Relaxed structures from a DFT study of CH2CCCHCH2CHC adsorbed on Ir(111)

They can include metastable forms and reference structures, such as a clean host or a free molecule. Learned potentials proposed many of the starting structures, and made any amorphous part.

A slab (C7H6Ir96), relaxed in rev-vdW-DF2 with the first 64 atoms held:
109
Lattice="10.9144 0 0 -5.4572 9.4522 0 0 0 27.5" pbc="T T F"
Ir 1.364 0.788 6
Ir 4.093 0.788 6
Ir 6.822 0.788 6
Ir 9.55 0.788 6
Ir 0 3.151 6
Ir 2.729 3.151 6
Ir 5.457 3.151 6
Ir 8.186 3.151 6
Ir -1.364 5.514 6
Ir 1.364 5.514 6
Ir 4.093 5.514 6
Ir 6.822 5.514 6
Ir -2.729 7.877 6
Ir 0 7.877 6
Ir 2.729 7.877 6
Ir 5.457 7.877 6
Ir 0 0 8.228
Ir 2.729 0 8.228
Ir 5.457 0 8.228
Ir 8.186 0 8.228
Ir -1.364 2.363 8.228
Ir 1.364 2.363 8.228
Ir 4.093 2.363 8.228
Ir 6.822 2.363 8.228
Ir -2.729 4.726 8.228
Ir 0 4.726 8.228
Ir 2.729 4.726 8.228
Ir 5.457 4.726 8.228
Ir -4.093 7.089 8.228
Ir -1.364 7.089 8.228
Ir 1.364 7.089 8.228
Ir 4.093 7.089 8.228
Ir 0 1.575 10.456
Ir 2.729 1.575 10.456
Ir 5.457 1.575 10.456
Ir 8.186 1.575 10.456
Ir -1.364 3.938 10.456
Ir 1.364 3.938 10.456
Ir 4.093 3.938 10.456
Ir 6.822 3.938 10.456
Ir -2.729 6.301 10.456
Ir 0 6.301 10.456
Ir 2.729 6.301 10.456
Ir 5.457 6.301 10.456
Ir -4.093 8.665 10.456
Ir -1.364 8.665 10.456
Ir 1.364 8.665 10.456
Ir 4.093 8.665 10.456
Ir 1.364 0.788 12.684
Ir 4.093 0.788 12.684
Ir 6.822 0.788 12.684
Ir 9.55 0.788 12.684
Ir 0 3.151 12.684
Ir 2.729 3.151 12.684
Ir 5.457 3.151 12.684
Ir 8.186 3.151 12.684
Ir -1.364 5.514 12.684
Ir 1.364 5.514 12.684
Ir 4.093 5.514 12.684
Ir 6.822 5.514 12.684
Ir -2.729 7.877 12.684
Ir 0 7.877 12.684
Ir 2.729 7.877 12.684
Ir 5.457 7.877 12.684
Ir 0.009 0.002 14.896
Ir 2.753 0.013 14.926
Ir 5.464 0.005 14.879
Ir 8.181 0 14.891
Ir 1.386 2.356 14.897
Ir 4.098 2.358 14.91
Ir 6.815 2.36 14.934
Ir 9.548 2.359 14.895
Ir 0.004 4.719 14.895
Ir 2.745 4.715 14.918
Ir 5.457 4.715 14.901
Ir 8.163 4.706 14.927
Ir -4.083 7.088 14.891
Ir -1.356 7.092 14.905
Ir 1.365 7.092 14.896
Ir 4.099 7.087 14.878
Ir 0.016 1.569 17.079
Ir 8.271 1.571 17.079
Ir -1.345 3.929 17.082
Ir 1.362 3.935 17.07
Ir 0.014 6.248 17.067
Ir -2.719 6.296 17.062
Ir 2.741 6.306 17.077
Ir 5.472 6.355 17.055
Ir -4.102 8.656 17.075
Ir 4.104 8.662 17.081
Ir 5.534 1.536 17.188
Ir 2.667 1.561 17.21
Ir 4.066 4.015 17.2
Ir 6.882 3.955 17.245
Ir -1.41 8.601 17.151
Ir 1.446 8.598 17.174
C 0.09 9.359 18.388
C 4.549 2.459 18.7
C 5.25 3.663 18.826
C 3.374 1.777 19.243
C -0.921 8.944 19.291
C 6.43 4.2 19.391
H 6.471 5.266 19.621
H 2.706 2.441 19.809
H -0.759 7.999 19.822
C 3.622 0.471 19.989
H 7.006 3.552 20.061
H -2.804 9.434 20.181
H 4.057 0.705 20.984

A slab (C7H6Ir96), relaxed in rev-vdW-DF2 with the first 64 atoms held:
109
Lattice="10.9144 0 0 -5.4572 9.4522 0 0 0 27.5" pbc="T T F"
Ir 1.364 0.788 6
Ir 4.093 0.788 6
Ir 6.822 0.788 6
Ir 9.55 0.788 6
Ir 0 3.151 6
Ir 2.729 3.151 6
Ir 5.457 3.151 6
Ir 8.186 3.151 6
Ir -1.364 5.514 6
Ir 1.364 5.514 6
Ir 4.093 5.514 6
Ir 6.822 5.514 6
Ir -2.729 7.877 6
Ir 0 7.877 6
Ir 2.729 7.877 6
Ir 5.457 7.877 6
Ir 0 0 8.228
Ir 2.729 0 8.228
Ir 5.457 0 8.228
Ir 8.186 0 8.228
Ir -1.364 2.363 8.228
Ir 1.364 2.363 8.228
Ir 4.093 2.363 8.228
Ir 6.822 2.363 8.228
Ir -2.729 4.726 8.228
Ir 0 4.726 8.228
Ir 2.729 4.726 8.228
Ir 5.457 4.726 8.228
Ir -4.093 7.089 8.228
Ir -1.364 7.089 8.228
Ir 1.364 7.089 8.228
Ir 4.093 7.089 8.228
Ir 0 1.575 10.456
Ir 2.729 1.575 10.456
Ir 5.457 1.575 10.456
Ir 8.186 1.575 10.456
Ir -1.364 3.938 10.456
Ir 1.364 3.938 10.456
Ir 4.093 3.938 10.456
Ir 6.822 3.938 10.456
Ir -2.729 6.301 10.456
Ir 0 6.301 10.456
Ir 2.729 6.301 10.456
Ir 5.457 6.301 10.456
Ir -4.093 8.665 10.456
Ir -1.364 8.665 10.456
Ir 1.364 8.665 10.456
Ir 4.093 8.665 10.456
Ir 1.364 0.788 12.684
Ir 4.093 0.788 12.684
Ir 6.822 0.788 12.684
Ir 9.55 0.788 12.684
Ir 0 3.151 12.684
Ir 2.729 3.151 12.684
Ir 5.457 3.151 12.684
Ir 8.186 3.151 12.684
Ir -1.364 5.514 12.684
Ir 1.364 5.514 12.684
Ir 4.093 5.514 12.684
Ir 6.822 5.514 12.684
Ir -2.729 7.877 12.684
Ir 0 7.877 12.684
Ir 2.729 7.877 12.684
Ir 5.457 7.877 12.684
Ir 0.009 0.009 14.906
Ir 2.723 0.005 14.912
Ir 4.074 2.339 14.911
Ir 6.829 2.347 14.897
Ir -1.359 2.364 14.904
Ir 1.362 2.355 14.918
Ir -0.001 4.715 14.897
Ir 2.727 4.713 14.915
Ir 5.456 4.715 14.89
Ir 8.186 4.722 14.882
Ir -4.086 7.101 14.897
Ir -1.361 7.086 14.892
Ir 1.378 7.079 14.888
Ir 4.109 7.098 14.911
Ir 0.006 9.446 14.896
Ir 2.767 9.44 14.932
Ir 5.469 1.562 17.081
Ir 8.137 1.557 17.081
Ir 4.124 3.917 17.07
Ir 6.848 3.918 17.07
Ir 5.483 6.223 17.052
Ir -2.697 6.26 17.069
Ir 0.017 6.34 17.07
Ir 2.744 6.295 17.063
Ir -1.32 8.639 17.076
Ir 1.39 8.647 17.083
Ir 2.808 1.55 17.229
Ir -0.045 1.628 17.219
Ir -1.403 3.965 17.187
Ir 1.46 3.996 17.178
Ir -4.029 8.537 17.165
Ir 4.089 8.643 17.246
C -0.059 3.248 18.431
C 0.967 0.717 18.709
C -5.136 8.92 18.798
C 2.132 1.377 19.281
C 0.968 3.663 19.312
C 4.608 8.372 19.379
H 4.579 7.304 19.605
H 0.817 4.613 19.838
H 2.789 0.708 19.854
C 1.897 2.695 20.005
H 4.036 9.011 20.061
H 2.867 3.188 20.176
H 1.478 2.472 21.011

A slab (C7H6Ir96), relaxed in rev-vdW-DF2 with the first 64 atoms held:
109
Lattice="10.9144 0 0 -5.4572 9.4522 0 0 0 27.5" pbc="T T F"
Ir 1.364 0.788 6
Ir 4.093 0.788 6
Ir 6.822 0.788 6
Ir 9.55 0.788 6
Ir 0 3.151 6
Ir 2.729 3.151 6
Ir 5.457 3.151 6
Ir 8.186 3.151 6
Ir -1.364 5.514 6
Ir 1.364 5.514 6
Ir 4.093 5.514 6
Ir 6.822 5.514 6
Ir -2.729 7.877 6
Ir 0 7.877 6
Ir 2.729 7.877 6
Ir 5.457 7.877 6
Ir 0 0 8.228
Ir 2.729 0 8.228
Ir 5.457 0 8.228
Ir 8.186 0 8.228
Ir -1.364 2.363 8.228
Ir 1.364 2.363 8.228
Ir 4.093 2.363 8.228
Ir 6.822 2.363 8.228
Ir -2.729 4.726 8.228
Ir 0 4.726 8.228
Ir 2.729 4.726 8.228
Ir 5.457 4.726 8.228
Ir -4.093 7.089 8.228
Ir -1.364 7.089 8.228
Ir 1.364 7.089 8.228
Ir 4.093 7.089 8.228
Ir 0 1.575 10.456
Ir 2.729 1.575 10.456
Ir 5.457 1.575 10.456
Ir 8.186 1.575 10.456
Ir -1.364 3.938 10.456
Ir 1.364 3.938 10.456
Ir 4.093 3.938 10.456
Ir 6.822 3.938 10.456
Ir -2.729 6.301 10.456
Ir 0 6.301 10.456
Ir 2.729 6.301 10.456
Ir 5.457 6.301 10.456
Ir -4.093 8.665 10.456
Ir -1.364 8.665 10.456
Ir 1.364 8.665 10.456
Ir 4.093 8.665 10.456
Ir 1.364 0.788 12.684
Ir 4.093 0.788 12.684
Ir 6.822 0.788 12.684
Ir 9.55 0.788 12.684
Ir 0 3.151 12.684
Ir 2.729 3.151 12.684
Ir 5.457 3.151 12.684
Ir 8.186 3.151 12.684
Ir -1.364 5.514 12.684
Ir 1.364 5.514 12.684
Ir 4.093 5.514 12.684
Ir 6.822 5.514 12.684
Ir -2.729 7.877 12.684
Ir 0 7.877 12.684
Ir 2.729 7.877 12.684
Ir 5.457 7.877 12.684
Ir 2.741 0.005 14.902
Ir 5.476 0.015 14.92
Ir 1.373 2.359 14.902
Ir 4.096 2.362 14.885
Ir 6.815 2.369 14.942
Ir 9.548 2.35 14.903
Ir 0.005 4.72 14.898
Ir 2.738 4.721 14.91
Ir 5.459 4.706 14.884
Ir 8.177 4.711 14.897
Ir -1.358 7.087 14.892
Ir 1.378 7.096 14.894
Ir 4.088 7.086 14.887
Ir 6.824 7.083 14.888
Ir 2.744 9.442 14.917
Ir 5.451 9.433 14.912
Ir 0.022 1.556 17.088
Ir 8.236 1.56 17.101
Ir -1.36 3.935 17.083
Ir 1.303 3.941 17.075
Ir -2.697 6.301 17.059
Ir 0.026 6.295 17.079
Ir 5.511 6.301 17.057
Ir -1.344 8.616 17.075
Ir 1.377 8.647 17.081
Ir -4.057 8.658 17.062
Ir 2.696 1.532 17.173
Ir 5.536 1.531 17.176
Ir 6.901 3.939 17.241
Ir 4.05 3.959 17.179
Ir 2.715 6.282 17.18
Ir 4.114 8.676 17.262
C 4.038 2.347 18.383
C 4.866 5.096 18.694
C 4.131 6.335 18.703
C 6.062 4.391 19.226
C 4.217 7.713 19.23
C 5.03 2.016 19.331
H 5.155 7.968 19.745
H 6.757 5.055 19.762
H 3.332 8.044 19.788
H 4.91 1.088 19.901
C 5.846 3.095 20.011
H 6.832 2.684 20.281
H 5.337 3.338 20.97

A slab (C7H6Ir96), relaxed in rev-vdW-DF2 with the first 64 atoms held:
109
Lattice="10.9144 0 0 -5.4572 9.4522 0 0 0 27.5" pbc="T T F"
Ir 1.364 0.788 6
Ir 4.093 0.788 6
Ir 6.822 0.788 6
Ir 9.55 0.788 6
Ir 0 3.151 6
Ir 2.729 3.151 6
Ir 5.457 3.151 6
Ir 8.186 3.151 6
Ir -1.364 5.514 6
Ir 1.364 5.514 6
Ir 4.093 5.514 6
Ir 6.822 5.514 6
Ir -2.729 7.877 6
Ir 0 7.877 6
Ir 2.729 7.877 6
Ir 5.457 7.877 6
Ir 0 0 8.228
Ir 2.729 0 8.228
Ir 5.457 0 8.228
Ir 8.186 0 8.228
Ir -1.364 2.363 8.228
Ir 1.364 2.363 8.228
Ir 4.093 2.363 8.228
Ir 6.822 2.363 8.228
Ir -2.729 4.726 8.228
Ir 0 4.726 8.228
Ir 2.729 4.726 8.228
Ir 5.457 4.726 8.228
Ir -4.093 7.089 8.228
Ir -1.364 7.089 8.228
Ir 1.364 7.089 8.228
Ir 4.093 7.089 8.228
Ir 0 1.575 10.456
Ir 2.729 1.575 10.456
Ir 5.457 1.575 10.456
Ir 8.186 1.575 10.456
Ir -1.364 3.938 10.456
Ir 1.364 3.938 10.456
Ir 4.093 3.938 10.456
Ir 6.822 3.938 10.456
Ir -2.729 6.301 10.456
Ir 0 6.301 10.456
Ir 2.729 6.301 10.456
Ir 5.457 6.301 10.456
Ir -4.093 8.665 10.456
Ir -1.364 8.665 10.456
Ir 1.364 8.665 10.456
Ir 4.093 8.665 10.456
Ir 1.364 0.788 12.684
Ir 4.093 0.788 12.684
Ir 6.822 0.788 12.684
Ir 9.55 0.788 12.684
Ir 0 3.151 12.684
Ir 2.729 3.151 12.684
Ir 5.457 3.151 12.684
Ir 8.186 3.151 12.684
Ir -1.364 5.514 12.684
Ir 1.364 5.514 12.684
Ir 4.093 5.514 12.684
Ir 6.822 5.514 12.684
Ir -2.729 7.877 12.684
Ir 0 7.877 12.684
Ir 2.729 7.877 12.684
Ir 5.457 7.877 12.684
Ir -1.344 2.348 14.93
Ir 1.36 2.35 14.903
Ir 4.098 2.356 14.895
Ir 6.841 2.352 14.891
Ir -2.711 4.727 14.904
Ir 0.022 4.732 14.904
Ir 2.739 4.731 14.915
Ir 5.473 4.734 14.89
Ir -4.091 7.103 14.912
Ir -1.353 7.095 14.893
Ir 1.367 7.09 14.884
Ir 4.092 7.083 14.916
Ir -2.736 9.444 14.898
Ir 0.006 9.439 14.899
Ir 2.732 9.436 14.908
Ir 5.455 9.446 14.908
Ir 2.786 1.588 17.055
Ir 5.488 1.569 17.08
Ir 8.181 1.581 17.076
Ir -1.341 3.947 17.082
Ir 1.389 3.911 17.061
Ir 4.141 3.905 17.08
Ir 6.846 3.925 17.08
Ir -2.701 6.296 17.088
Ir 5.502 6.255 17.072
Ir 4.082 8.62 17.091
Ir -1.383 8.685 17.078
Ir 0.01 1.604 17.224
Ir 2.812 6.23 17.18
Ir -0.027 6.281 17.171
Ir -4.036 8.655 17.207
Ir 1.365 8.718 17.17
C 1.352 7.135 18.378
C -5.079 9.429 18.794
C 4.667 8.61 19.021
C 0.553 1.289 19.332
C 2.214 6.502 19.319
H 1.565 1.667 19.509
H 1.825 5.533 19.66
H -0.208 1.66 20.03
C 4.202 8.076 20.164
C 3.071 7.128 20.405
H 3.489 6.287 20.989
H 2.363 7.616 21.109
H 4.762 8.317 21.079

A slab (C7H6Ir96), relaxed in rev-vdW-DF2 with the first 64 atoms held:
109
Lattice="10.9144 0 0 -5.4572 9.4522 0 0 0 27.5" pbc="T T F"
Ir 1.364 0.788 6
Ir 4.093 0.788 6
Ir 6.822 0.788 6
Ir 9.55 0.788 6
Ir 0 3.151 6
Ir 2.729 3.151 6
Ir 5.457 3.151 6
Ir 8.186 3.151 6
Ir -1.364 5.514 6
Ir 1.364 5.514 6
Ir 4.093 5.514 6
Ir 6.822 5.514 6
Ir -2.729 7.877 6
Ir 0 7.877 6
Ir 2.729 7.877 6
Ir 5.457 7.877 6
Ir 0 0 8.228
Ir 2.729 0 8.228
Ir 5.457 0 8.228
Ir 8.186 0 8.228
Ir -1.364 2.363 8.228
Ir 1.364 2.363 8.228
Ir 4.093 2.363 8.228
Ir 6.822 2.363 8.228
Ir -2.729 4.726 8.228
Ir 0 4.726 8.228
Ir 2.729 4.726 8.228
Ir 5.457 4.726 8.228
Ir -4.093 7.089 8.228
Ir -1.364 7.089 8.228
Ir 1.364 7.089 8.228
Ir 4.093 7.089 8.228
Ir 0 1.575 10.456
Ir 2.729 1.575 10.456
Ir 5.457 1.575 10.456
Ir 8.186 1.575 10.456
Ir -1.364 3.938 10.456
Ir 1.364 3.938 10.456
Ir 4.093 3.938 10.456
Ir 6.822 3.938 10.456
Ir -2.729 6.301 10.456
Ir 0 6.301 10.456
Ir 2.729 6.301 10.456
Ir 5.457 6.301 10.456
Ir -4.093 8.665 10.456
Ir -1.364 8.665 10.456
Ir 1.364 8.665 10.456
Ir 4.093 8.665 10.456
Ir 1.364 0.788 12.684
Ir 4.093 0.788 12.684
Ir 6.822 0.788 12.684
Ir 9.55 0.788 12.684
Ir 0 3.151 12.684
Ir 2.729 3.151 12.684
Ir 5.457 3.151 12.684
Ir 8.186 3.151 12.684
Ir -1.364 5.514 12.684
Ir 1.364 5.514 12.684
Ir 4.093 5.514 12.684
Ir 6.822 5.514 12.684
Ir -2.729 7.877 12.684
Ir 0 7.877 12.684
Ir 2.729 7.877 12.684
Ir 5.457 7.877 12.684
Ir 8.176 0.005 14.897
Ir 10.911 0.002 14.887
Ir -1.37 2.384 14.9
Ir 1.364 2.359 14.892
Ir 4.103 2.357 14.893
Ir 6.822 2.377 14.922
Ir -2.721 4.731 14.922
Ir -0.003 4.73 14.904
Ir 2.735 4.725 14.892
Ir 5.467 4.736 14.903
Ir -4.084 7.078 14.914
Ir -1.352 7.078 14.902
Ir 1.365 7.091 14.885
Ir 4.09 7.09 14.886
Ir -2.712 9.43 14.913
Ir -0.016 9.433 14.933
Ir -0.006 1.579 17.074
Ir 2.737 1.58 17.077
Ir 5.463 1.569 17.073
Ir 8.2 1.554 17.075
Ir 1.407 3.902 17.068
Ir 4.068 3.911 17.075
Ir 0.091 6.249 17.125
Ir 2.744 6.297 17.07
Ir -4.153 8.743 17.058
Ir 1.396 8.659 17.076
Ir 4.094 8.65 17.073
Ir 6.837 3.845 17.198
Ir -1.32 3.888 17.189
Ir 5.395 6.324 17.203
Ir -2.808 6.395 17.242
Ir -1.327 8.691 17.264
C 6.718 5.537 18.434
C -1.086 5.955 18.724
C -1.763 7.192 18.811
C -1.334 4.6 19.234
C 6.974 4.49 19.343
C -1.746 8.464 19.422
H -2.687 8.974 19.641
H -0.441 4.163 19.701
H 6.119 4.097 19.906
C 8.316 4.289 20.03
H -0.913 8.692 20.095
H 8.373 3.236 20.35
H -2.604 4.896 20.96
